Relaxed structures: P42/mnm FeGa3(111) on Fm-3m K2S(111)

1 cell of FeGa3(111) on 3 of K2S(111), with [01-1] along [1-21]; the film is strained by +3.4% and +0.2% in the plane and −0.9% along its normal. The learned potential PET-MAD placed the film on the substrate, for up to three pairs of terminations. DFT then relaxed up to 6 Å on each side of the interface, with the rest of the substrate held and the rest of the film rigid, and the same atoms of each slab alone.

The interface (28 Fe, 84 Ga, 30 K and 15 S atoms), relaxed in r2SCAN+rVV10:
157
Lattice="0 9.0208 0 -7.8122 -4.5104 0 0 0 60.48" pbc="T T F"
K -5.205 -3.002 7.315
K -7.809 1.509 7.315
K -2.6 1.509 7.315
S -7.806 -1.498 8.367
S -2.598 -1.498 8.367
S -5.202 3.012 8.367
K -7.802 -4.501 9.447
K -5.197 0.009 9.447
K -2.593 4.52 9.447
K -2.608 -1.505 11.568
K -5.213 3.005 11.568
K -0.004 3.005 11.568
S -5.208 0 12.609
S 0 0 12.609
S -2.604 4.51 12.609
K -5.208 -3.007 13.673
K -2.604 1.503 13.673
K 0 6.014 13.673
K -5.208 0 15.799
K 0 0 15.799
K -2.604 4.51 15.799
S -5.208 -3.007 16.862
S -2.604 1.503 16.862
S 0 6.014 16.862
K -2.604 -1.503 17.925
K -5.208 3.007 17.925
K 0 3.007 17.925
K -5.208 -3.007 20.051
K -2.604 1.503 20.051
K 0 6.014 20.051
S -2.604 -1.503 21.114
S -5.208 3.007 21.114
S 0 3.007 21.114
K -5.179 -0.004 22.137
K -2.612 4.526 22.136
K -0.015 9.002 22.109
K -7.755 -1.524 24.297
K -5.181 3.01 24.352
K -2.629 7.461 24.474
S -5.176 -0.035 25.223
S -7.795 4.501 25.153
S -2.664 4.443 25.862
K -7.52 1.621 26.413
K -2.44 1.362 26.539
K -5.699 -2.894 26.809
Ga -2.832 5.036 28.047
Ga -2.313 7.562 28.354
Ga -6.864 -0.851 29.239
Ga -4.328 0.605 29.198
Fe -6.459 1.492 29.324
Ga -7.631 3.708 29.425
Ga -4.914 3.27 29.574
Ga -0.871 5.593 29.867
Fe -7.677 -2.939 29.999
Fe -2.112 0.244 29.952
Ga -1.981 2.675 29.957
Fe -3.157 4.73 30.349
Ga -5.402 5.76 30.644
Ga -3.009 7.193 30.887
Ga -6.301 1.178 31.566
Ga -3.457 0.918 31.742
Ga -7.533 -1.458 31.76
Ga -0.659 0.358 31.878
Ga -4.116 3.569 32.401
Ga -1.709 4.938 32.44
Fe -3.923 6.004 32.766
Ga -5.093 -0.982 33.179
Ga -6.086 5.267 33.435
Fe -7.336 0.05 33.496
Fe -4.86 1.487 33.489
Ga -2.195 7.494 33.498
Ga -7.107 2.505 33.766
Fe -0.464 0.014 34.144
Ga -2.682 1.101 34.421
Ga -0.284 2.49 34.42
Ga -3.655 5.575 35.111
Ga -4.757 2.947 35.275
Ga -0.852 5.201 35.277
Ga -5.859 0.324 35.438
Ga -6.84 4.782 36.129
Ga -1.426 7.916 36.126
Fe -1.242 1.369 36.406
Ga -2.414 3.381 36.793
Ga -7.319 -1.634 37.065
Ga -3.414 0.622 37.066
Fe -4.645 4.432 37.062
Fe -2.191 5.836 37.071
Ga -4.421 -2.134 37.338
Fe -5.593 -0.123 37.727
Ga -7.811 0.963 38.004
Ga -5.413 2.353 38.004
Ga -0.972 0.927 38.694
Ga -5.981 5.063 38.86
Ga -2.073 7.32 38.859
Ga -3.176 4.697 39.021
Ga -6.555 -1.242 39.709
Ga -4.156 0.135 39.712
Fe -6.371 1.232 39.989
Ga -7.542 3.244 40.376
Fe -1.962 -0.216 40.645
Ga -4.636 2.739 40.648
Ga -0.731 4.995 40.649
Fe -7.319 -3.322 40.654
Ga -1.737 2.239 40.921
Fe -2.909 4.25 41.31
Ga -5.127 5.336 41.587
Ga -2.73 6.726 41.587
Ga -6.101 0.789 42.277
Ga -7.202 -1.839 42.442
Ga -3.298 0.416 42.443
Ga -0.492 0.049 42.604
Ga -3.871 3.131 43.292
Ga -1.473 4.508 43.295
Fe -3.687 5.605 43.572
Ga -4.859 -1.404 43.959
Fe -7.091 -0.353 44.228
Fe -4.636 1.051 44.237
Ga -5.86 4.857 44.232
Ga -1.952 7.112 44.231
Ga -6.866 2.102 44.504
Fe -0.226 8.622 44.893
Ga -2.444 0.689 45.17
Ga -0.047 2.078 45.17
Ga -3.417 5.162 45.86
Ga -4.519 2.534 46.025
Ga -0.614 4.789 46.026
Ga -5.621 -0.088 46.188
Ga -6.602 4.37 46.878
Ga -1.188 7.504 46.875
Fe -1.004 0.957 47.155
Ga -2.175 2.969 47.542
Ga -7.082 -2.021 47.829
Ga -3.206 0.23 47.792
Fe -4.414 4.008 47.812
Fe -1.95 5.432 47.822
Ga -4.202 6.48 48.09
Fe -5.363 -0.521 48.518
Ga -7.585 0.55 48.84
Ga -5.194 1.94 48.824
Ga -0.827 0.618 49.407
Ga -5.815 4.605 49.552
Ga -1.773 6.937 49.577
Ga -2.941 4.303 49.762
Ga -3.873 -0.273 50.443
Ga -6.329 -1.701 50.559
Fe -6.138 0.798 50.863
Fe -7.218 -3.801 51.278
Fe -1.626 -0.55 51.352
Ga -7.289 2.82 51.376
Ga -4.412 2.353 51.595
Ga -0.454 4.517 51.664
Ga -1.524 1.937 51.817
Fe -2.776 4.011 52.003
Ga -4.988 5.004 52.125
Ga -2.406 6.332 52.163
Ga -5.44 0.078 52.884
Ga -2.974 -0.183 53.163

The strained slab of P42/mnm FeGa3(111) alone (28 Fe and 84 Ga atoms), relaxed in r2SCAN+rVV10:
112
Lattice="0 9.0208 0 -7.8122 -4.5104 0 0 0 38.4" pbc="T T F"
Ga -2.302 -1.173 6.739
Ga -3.396 5.655 6.969
Ga -4.273 0.646 7.64
Ga -6.744 -0.927 7.776
Fe -6.463 1.433 7.82
Ga -7.646 3.62 8.001
Ga -4.93 3.234 8.163
Ga -0.918 5.446 8.239
Fe -2.085 0.269 8.5
Ga -1.975 2.676 8.498
Fe -7.658 -2.972 8.561
Fe -3.173 4.682 8.993
Ga -5.406 5.758 9.262
Ga -2.948 7.186 9.413
Ga -6.317 1.147 10.079
Ga -7.552 -1.46 10.298
Ga -3.486 0.912 10.255
Ga -0.674 0.36 10.437
Ga -4.122 3.559 10.998
Ga -1.694 4.938 10.998
Fe -3.91 6.014 11.318
Ga -5.086 -0.982 11.725
Fe -7.33 0.05 12.035
Fe -4.859 1.479 12.03
Ga -6.074 5.276 12.008
Ga -2.189 7.496 12.051
Ga -7.099 2.504 12.295
Fe -0.456 0.015 12.691
Ga -2.674 1.102 12.968
Ga -0.277 2.491 12.968
Ga -3.648 5.576 13.658
Ga -4.749 2.948 13.823
Ga -0.845 5.202 13.824
Ga -5.851 0.325 13.986
Ga -6.832 4.784 14.676
Ga -1.418 7.917 14.674
Fe -1.234 1.371 14.954
Ga -2.406 3.382 15.34
Ga -7.311 -1.633 15.612
Ga -3.406 0.623 15.613
Fe -4.638 4.433 15.61
Fe -2.183 5.837 15.618
Ga -4.413 -2.133 15.885
Fe -5.585 -0.122 16.274
Ga -7.803 0.965 16.551
Ga -5.405 2.354 16.551
Ga -0.964 0.928 17.241
Ga -5.973 5.065 17.407
Ga -2.066 7.321 17.406
Ga -3.168 4.698 17.569
Ga -6.547 -1.241 18.257
Ga -4.148 0.136 18.259
Fe -6.363 1.233 18.537
Ga -7.535 3.245 18.923
Fe -7.311 -3.321 19.201
Fe -1.954 -0.215 19.193
Ga -4.628 2.74 19.195
Ga -0.723 4.996 19.196
Ga -1.729 2.24 19.468
Fe -2.902 4.251 19.857
Ga -5.12 5.338 20.134
Ga -2.722 6.727 20.134
Ga -6.093 0.79 20.825
Ga -7.194 -1.837 20.989
Ga -3.29 0.417 20.99
Ga -0.485 0.05 21.152
Ga -3.864 3.132 21.84
Ga -1.465 4.509 21.842
Fe -3.679 5.606 22.12
Ga -4.851 -1.403 22.506
Fe -7.083 -0.352 22.776
Fe -4.628 1.052 22.784
Ga -5.852 4.858 22.779
Ga -1.944 7.113 22.778
Ga -6.858 2.103 23.051
Fe -0.218 8.623 23.44
Ga -2.436 0.69 23.717
Ga -0.039 2.079 23.717
Ga -3.409 5.163 24.408
Ga -4.511 2.535 24.572
Ga -0.606 4.79 24.573
Ga -5.613 -0.087 24.735
Ga -6.594 4.371 25.425
Ga -1.18 7.505 25.423
Fe -0.996 0.958 25.703
Ga -2.168 2.97 26.09
Ga -3.198 0.231 26.339
Ga -7.074 -2.02 26.376
Fe -4.407 4.009 26.359
Fe -1.942 5.433 26.369
Ga -4.194 6.481 26.637
Fe -5.355 -0.52 27.066
Ga -7.577 0.551 27.387
Ga -5.186 1.941 27.372
Ga -0.819 0.619 27.954
Ga -5.807 4.606 28.099
Ga -1.765 6.938 28.124
Ga -2.933 4.304 28.309
Ga -3.865 -0.272 28.99
Ga -6.321 -1.7 29.106
Fe -6.13 0.799 29.411
Fe -7.21 -3.8 29.825
Fe -1.618 -0.549 29.899
Ga -7.281 2.821 29.923
Ga -4.405 2.354 30.142
Ga -0.446 4.518 30.211
Ga -1.516 1.938 30.364
Fe -2.768 4.012 30.55
Ga -4.98 5.005 30.672
Ga -2.399 6.334 30.71
Ga -5.432 0.079 31.431
Ga -2.966 -0.182 31.71

The interface (28 Fe, 84 Ga, 30 K and 15 S atoms), relaxed in r2SCAN+rVV10:
157
Lattice="0 9.0208 0 -7.8122 -4.5104 0 0 0 60.48" pbc="T T F"
K -5.205 -3.002 7.282
K -7.809 1.509 7.282
K -2.6 1.509 7.282
S -7.806 -1.498 8.334
S -2.598 -1.498 8.334
S -5.202 3.012 8.334
K -7.802 -4.501 9.415
K -5.197 0.009 9.415
K -2.593 4.52 9.415
K -2.608 -1.505 11.535
K -5.213 3.005 11.535
K -0.004 3.005 11.535
S -5.208 0 12.577
S 0 0 12.577
S -2.604 4.51 12.577
K -5.208 -3.007 13.64
K -2.604 1.503 13.64
K 0 6.014 13.64
K -5.208 0 15.766
K 0 0 15.766
K -2.604 4.51 15.766
S -5.208 -3.007 16.829
S -2.604 1.503 16.829
S 0 6.014 16.829
K -2.604 -1.503 17.892
K -5.208 3.007 17.892
K 0 3.007 17.892
K -5.208 -3.007 20.018
K -2.604 1.503 20.018
K 0 6.014 20.018
S -2.604 -1.503 21.082
S -5.208 3.007 21.082
S 0 3.007 21.082
K -7.81 -4.506 22.126
K -5.222 -0.003 22.059
K -2.599 4.502 22.127
K -2.614 -1.505 24.286
K -5.199 3.025 24.32
K -0.032 2.958 24.368
S -5.225 -0.03 25.098
S -0.017 9.008 25.249
S -2.639 4.506 25.707
K -7.575 1.575 26.34
K -5.391 -2.824 26.596
K -2.753 1.129 26.583
Ga -2.648 4.277 27.979
Ga -7.629 -1.016 28.609
Ga -5.931 3.67 29.103
Fe -0.305 0.211 29.236
Ga -0.598 6.927 29.254
Ga -2.673 -0.468 29.593
Ga -1.791 2.103 29.667
Ga -6.319 -2.783 29.809
Fe -3.77 3.422 29.88
Fe -1.302 4.83 29.885
Ga -3.561 5.875 30.038
Fe -4.738 -1.157 30.526
Ga -4.526 1.284 30.61
Ga -6.928 0.016 30.856
Ga -0.135 8.902 31.516
Ga -5.073 4.046 31.721
Ga -2.285 3.675 31.815
Ga -1.287 6.244 31.764
Ga -3.269 -0.844 32.441
Ga -5.693 -2.252 32.486
Fe -5.5 0.224 32.77
Ga -6.671 2.237 33.186
Ga -3.779 1.734 33.405
Ga -7.67 -0.53 33.466
Fe -6.469 4.699 33.462
Fe -1.108 7.797 33.467
Ga -0.896 1.23 33.73
Fe -2.057 3.255 34.117
Ga -4.291 4.338 34.394
Ga -1.889 5.719 34.394
Ga -5.277 -0.222 35.084
Ga -6.355 -2.836 35.25
Ga -2.45 -0.582 35.248
Ga -7.44 3.572 35.411
Ga -2.999 2.14 36.102
Ga -0.607 3.529 36.099
Fe -2.842 4.606 36.379
Ga -3.998 6.627 36.766
Fe -6.236 -1.359 37.044
Fe -3.792 0.064 37.036
Ga -5.014 3.857 37.038
Ga -1.108 6.114 37.039
Ga -6.03 1.097 37.311
Fe -7.185 3.118 37.7
Ga -7.018 -3.439 37.977
Ga -1.608 -0.31 37.977
Ga -2.593 4.151 38.667
Ga -7.579 -0.719 38.831
Ga -3.671 1.537 38.833
Ga -4.757 -1.076 38.994
Ga -5.736 3.392 39.682
Ga -0.315 6.513 39.685
Fe -0.158 -0.041 39.962
Ga -1.315 1.979 40.349
Ga -6.237 -3.044 40.622
Ga -2.331 -0.79 40.621
Fe -3.552 3.014 40.627
Fe -1.109 4.437 40.619
Ga -3.347 5.47 40.894
Fe -4.502 -1.53 41.283
Ga -6.736 -0.447 41.56
Ga -4.334 0.934 41.56
Ga -7.722 4.014 42.25
Ga -4.895 3.654 42.415
Ga -0.988 5.91 42.416
Ga -2.073 3.297 42.578
Ga -5.444 -2.645 43.268
Ga -3.052 -1.256 43.265
Fe -5.287 -0.179 43.545
Ga -6.443 1.842 43.932
Ga -7.459 -0.928 44.204
Ga -3.553 1.329 44.205
Fe -6.237 4.3 44.202
Fe -0.869 7.386 44.21
Ga -0.664 0.822 44.477
Fe -1.819 2.843 44.866
Ga -4.053 3.925 45.143
Ga -1.651 5.307 45.143
Ga -5.039 -0.634 45.833
Ga -6.116 -3.248 45.999
Ga -2.212 -0.994 45.998
Ga -7.202 3.16 46.161
Ga -0.369 3.117 46.849
Ga -2.76 1.728 46.851
Fe -2.603 4.194 47.128
Ga -3.76 6.215 47.515
Fe -6.005 -1.752 47.785
Fe -3.565 -0.343 47.769
Ga -4.782 3.455 47.84
Ga -0.874 5.737 47.756
Ga -5.803 0.727 48.034
Fe -6.968 2.739 48.461
Ga -6.783 -3.806 48.789
Ga -1.414 -0.692 48.792
Ga -2.337 3.845 49.41
Ga -3.426 1.172 49.512
Ga -7.36 -1.105 49.56
Ga -4.527 -1.47 49.735
Ga -0.094 6.138 50.397
Ga -5.543 3.056 50.632
Fe -7.755 4.084 50.697
Ga -1.096 1.567 51.141
Fe -3.309 2.674 51.271
Fe -0.89 4.083 51.382
Ga -3.406 5.125 51.571
Ga -6.118 -3.49 51.677
Ga -2.049 -1.091 51.685
Fe -4.38 -1.765 51.979
Ga -4.138 0.623 52.109
Ga -6.532 -0.844 52.155
Ga -0.948 5.918 52.911
Ga -2.184 3.162 53.175

The strained slab of P42/mnm FeGa3(111) alone (28 Fe and 84 Ga atoms), relaxed in r2SCAN+rVV10:
112
Lattice="0 9.0208 0 -7.8122 -4.5104 0 0 0 38.4" pbc="T T F"
Ga -2.719 4.125 6.717
Ga -0.113 3.136 7.252
Ga -5.991 3.688 7.717
Ga -0.568 6.956 7.673
Fe -0.328 0.302 7.836
Ga -2.729 -0.56 8.06
Ga -6.191 -2.787 8.293
Ga -2.022 1.907 8.351
Fe -1.301 4.866 8.419
Fe -3.844 3.385 8.547
Ga -3.545 5.865 8.656
Fe -4.719 -1.191 9.162
Ga -4.577 1.233 9.222
Ga -6.93 -0.068 9.331
Ga -0.137 8.941 10.098
Ga -5.108 4.05 10.345
Ga -1.23 6.299 10.276
Ga -2.277 3.711 10.393
Ga -3.254 -0.867 11.024
Ga -5.719 -2.272 11.073
Fe -5.518 0.203 11.339
Ga -6.688 2.217 11.773
Ga -7.688 -0.528 12.019
Ga -3.797 1.723 11.977
Fe -1.106 7.787 12.048
Fe -6.491 4.691 12.063
Ga -0.914 1.222 12.317
Fe -2.069 3.249 12.694
Ga -4.303 4.332 12.971
Ga -1.901 5.713 12.971
Ga -5.289 -0.227 13.661
Ga -6.367 -2.842 13.827
Ga -2.462 -0.587 13.826
Ga -7.452 3.566 13.989
Ga -3.011 2.134 14.679
Ga -0.619 3.523 14.677
Fe -2.854 4.601 14.957
Ga -4.01 6.621 15.343
Fe -6.248 -1.365 15.621
Fe -3.804 0.059 15.613
Ga -5.026 3.852 15.615
Ga -1.12 6.108 15.616
Ga -6.043 1.091 15.888
Fe -7.198 3.112 16.277
Ga -7.03 -3.445 16.554
Ga -1.62 -0.316 16.554
Ga -2.606 4.146 17.244
Ga -7.591 -0.725 17.409
Ga -3.683 1.531 17.41
Ga -4.769 -1.081 17.572
Ga -5.748 3.386 18.26
Ga -0.327 6.507 18.262
Fe -0.17 -0.047 18.54
Ga -1.327 1.973 18.926
Ga -6.249 -3.05 19.199
Ga -2.343 -0.796 19.198
Fe -3.564 3.008 19.204
Fe -1.121 4.431 19.196
Ga -3.359 5.464 19.471
Fe -4.514 -1.536 19.86
Ga -6.749 -0.453 20.137
Ga -4.347 0.928 20.137
Ga -7.734 4.008 20.828
Ga -4.908 3.648 20.992
Ga -1 5.904 20.993
Ga -2.085 3.291 21.155
Ga -5.456 -2.651 21.845
Ga -3.065 -1.262 21.843
Fe -5.299 -0.185 22.123
Ga -6.456 1.836 22.509
Ga -7.472 -0.934 22.781
Ga -3.565 1.323 22.782
Fe -6.25 4.294 22.779
Fe -0.881 7.381 22.787
Ga -0.676 0.816 23.054
Fe -1.831 2.837 23.443
Ga -4.065 3.92 23.72
Ga -1.663 5.301 23.72
Ga -5.051 -0.64 24.411
Ga -6.129 -3.254 24.576
Ga -2.224 -1 24.575
Ga -7.214 3.154 24.738
Ga -2.773 1.722 25.428
Ga -0.381 3.111 25.426
Fe -2.616 4.188 25.706
Ga -3.772 6.209 26.093
Fe -3.577 -0.349 26.346
Ga -0.886 5.731 26.334
Fe -6.017 -1.758 26.363
Ga -4.794 3.45 26.417
Ga -5.815 0.722 26.612
Fe -6.98 2.733 27.039
Ga -6.796 -3.812 27.367
Ga -1.427 -0.698 27.37
Ga -2.349 3.839 27.988
Ga -7.372 -1.111 28.137
Ga -3.439 1.167 28.09
Ga -4.54 -1.476 28.312
Ga -0.107 6.132 28.975
Ga -5.555 3.05 29.21
Fe -7.767 4.079 29.275
Ga -1.108 1.562 29.718
Fe -3.321 2.668 29.848
Fe -0.902 4.077 29.959
Ga -3.419 5.119 30.148
Ga -6.13 -3.495 30.254
Ga -2.061 -1.097 30.263
Fe -4.392 -1.77 30.556
Ga -6.544 -0.85 30.733
Ga -4.15 0.617 30.686
Ga -0.96 5.912 31.488
Ga -2.196 3.156 31.753
